Relaxed structures: Fm-3m PbF2(110) on Pm-3m ScF3(110)

1 cell of PbF2(110) on 1 of ScF3(110), with [1-10] along [001]; the film is strained by −3.3% and −3.3% in the plane and +3.6% along its normal. The learned potential PET-MAD placed the film on the substrate, for up to three pairs of terminations. DFT then relaxed up to 6 Å on each side of the interface, with the rest of the substrate held and the rest of the film rigid, and the same atoms of each slab alone.

The interface (39 F, 9 Pb and 7 Sc atoms), relaxed in r2SCAN+rVV10:
55
Lattice="4.0316 0 0 0 5.7015 0 0 0 51.2" pbc="T T F"
F 0 0.717 6.621
Sc 0.005 0.013 8.309
F 2.02 5.467 8.339
F 4.031 4.084 9.54
F 0.001 1.382 9.714
Sc 0.003 2.854 11.1
F 2.018 2.851 11.126
F 0 1.425 12.517
F 0 4.276 12.517
Sc 0 0 13.942
F 2.016 0 13.942
F 0 1.425 15.368
F 0 4.276 15.368
Sc 0 2.851 16.793
F 2.016 2.851 16.793
F 0 1.425 18.218
F 0 4.276 18.218
Sc 0 0 19.644
F 2.016 0 19.644
F 0 1.425 21.069
F 0 4.276 21.069
Sc 0.002 2.842 22.495
F 2.018 2.89 22.514
F 0.005 1.248 23.718
F 0.005 4.097 24.082
Sc 0.008 0.025 25.317
F 2.023 5.641 25.33
F 0.009 1.692 26.375
F 0.01 4.648 27.023
Pb 2.028 2.881 27.551
F 2.026 0.726 28.304
F 0.009 2.457 28.991
Pb 0.013 5.683 29.418
F 2.028 4.17 29.646
F 0.024 1.182 31.631
Pb 2.038 2.766 31.657
F 0.021 4.116 31.763
F 2.041 1.342 33.781
F 2.042 4.109 33.782
Pb 0.025 5.577 33.781
F 0.026 1.258 35.941
Pb 2.041 2.727 35.94
F 0.025 4.193 35.94
F 2.041 1.342 38.099
F 2.042 4.109 38.1
Pb 0.025 5.577 38.099
F 0.032 1.267 40.234
Pb 2.042 2.723 40.237
F 0.028 4.177 40.235
F 2.039 1.398 42.538
F 2.04 4.052 42.536
Pb 0.023 5.577 42.522
F 0.026 4.125 44.435
F 0.026 1.318 44.456
Pb 2.037 2.723 44.52

The strained slab of Fm-3m PbF2(110) alone (18 F and 9 Pb atoms), relaxed in r2SCAN+rVV10:
27
Lattice="4.0316 0 0 0 5.7015 0 0 0 30.24" pbc="T T F"
F 0.031 1.363 6.648
Pb 2.045 2.764 6.568
F 0.03 4.165 6.65
F 2.046 1.441 8.528
F 2.046 4.091 8.53
Pb 0.03 5.617 8.555
F 0.032 1.313 10.839
Pb 2.047 2.767 10.834
F 0.033 4.22 10.839
F 2.046 1.383 12.957
F 2.047 4.15 12.959
Pb 0.031 5.618 12.957
F 0.031 1.299 15.118
Pb 2.047 2.768 15.117
F 0.031 4.234 15.117
F 2.046 1.383 17.276
F 2.047 4.15 17.277
Pb 0.031 5.618 17.276
F 0.037 1.308 19.411
Pb 2.048 2.764 19.413
F 0.034 4.218 19.412
F 2.045 1.439 21.715
F 2.046 4.093 21.712
Pb 0.028 5.618 21.699
F 0.032 1.359 23.632
F 0.032 4.166 23.611
Pb 2.042 2.764 23.697
